Relaxed surfaces of PrCo2As2 (I4/mmm)

Miller indices refer to the conventional cell with roughly a = 4.0 Å, c = 10.2 Å. A slab's termination, or an adsorbate's site, needn't be the most stable one. Unless it was free, the lattice is the bulk crystal's, which may come from another functional.

A (001) slab (4 As, 4 Co and 2 Pr atoms, net moment 3.2 μB), relaxed in RPBE with the first 6 atoms held:
10
Lattice="4.0803 0 0 0 4.0803 0 0 0 24.6138" pbc="T T F"
Pr 0 0 6.903
As 2.04 2.04 7.858
Co 2.04 0 9.154
Co 0 2.04 9.154
As 0 0 10.336
Pr 2.04 2.04 11.778
As 0 0 13.301
Co 2.04 0 14.453
Co 0 2.04 14.453
As 2.04 2.04 15.622

A (001) slab (4 As, 4 Co and 2 Pr atoms, net moment 3.2 μB), relaxed in RPBE with the first 6 atoms held:
10
Lattice="4.0803 0 0 0 4.0803 0 0 0 24.6138" pbc="T T F"
As 2.04 2.04 6.562
Co 2.04 0 7.731
Co 0 2.04 7.731
As 0 0 8.894
Pr 2.04 2.04 10.336
As 0 0 11.778
Co 2.04 0 12.96
Co 0 2.04 12.96
As 2.04 2.04 14.256
Pr 0 0 15.211

A (001) slab with C added as an adsorbate (8 As, 1 C, 8 Co and 4 Pr atoms, net moment 5.6 μB), relaxed in RPBE with the first 12 atoms held:
21
Lattice="4.0803 4.0803 0 -4.0803 4.0803 0 0 0 24.6138" pbc="T T F"
As -2.04 2.04 6.562
As 2.04 2.04 6.562
Co 0 2.04 7.731
Co -2.04 4.08 7.731
Co 2.04 4.08 7.731
Co 0 6.12 7.731
As 0 0 8.894
As 0 4.08 8.894
Pr -2.04 2.04 10.336
Pr 2.04 2.04 10.336
As 0 0 11.778
As 0 4.08 11.778
Co -0.032 2.038 12.945
Co -2.039 4.038 12.927
Co 2.042 4.111 12.947
Co 0.042 6.12 12.928
As 2.033 2.048 14.117
As -2.036 2.035 14.305
Pr -4.064 4.073 15.39
Pr -0.059 4.137 15.395
C -1.916 5.973 16.028

A (001) slab with CH3 added as an adsorbate (8 As, 1 C, 8 Co, 3 H and 4 Pr atoms, net moment 5.7 μB), relaxed in RPBE with the first 12 atoms held:
24
Lattice="4.0803 4.0803 0 -4.0803 4.0803 0 0 0 24.6138" pbc="T T F"
As -2.04 2.04 6.562
As 2.04 2.04 6.562
Co 0 2.04 7.731
Co -2.04 4.08 7.731
Co 2.04 4.08 7.731
Co 0 6.12 7.731
As 0 0 8.894
As 0 4.08 8.894
Pr -2.04 2.04 10.336
Pr 2.04 2.04 10.336
As 0 0 11.778
As 0 4.08 11.778
Co 0 2.039 12.891
Co -2.041 4.08 12.946
Co 2.041 4.08 12.946
Co 0 6.121 12.983
As -1.953 2.04 14.236
As 1.953 2.04 14.236
Pr 0 4.241 15.308
Pr 0 8.001 15.294
C 0 6.036 17.394
H -0.888 5.521 17.822
H 0.888 5.521 17.822
H 0 7.007 17.939

A (001) slab with CH3 added as an adsorbate (8 As, 1 C, 8 Co, 3 H and 4 Pr atoms, net moment 5.6 μB), relaxed in RPBE with the first 12 atoms held:
24
Lattice="4.0803 4.0803 0 -4.0803 4.0803 0 0 0 24.6138" pbc="T T F"
As -2.04 2.04 6.562
As 2.04 2.04 6.562
Co 0 2.04 7.731
Co -2.04 4.08 7.731
Co 2.04 4.08 7.731
Co 0 6.12 7.731
As 0 0 8.894
As 0 4.08 8.894
Pr -2.04 2.04 10.336
Pr 2.04 2.04 10.336
As 0 0 11.778
As 0 4.08 11.778
Co 0 2.051 12.941
Co -2.029 4.081 12.939
Co 2.029 4.081 12.94
Co -0.001 6.108 12.939
As -2.042 2.042 14.238
As 2.04 2.041 14.238
Pr 0 4.079 15.202
Pr -0.002 0.004 15.351
C -0.03 0.068 17.911
H -3.175 4.552 18.346
H 3.239 4.779 18.324
H -0.165 7.231 18.375
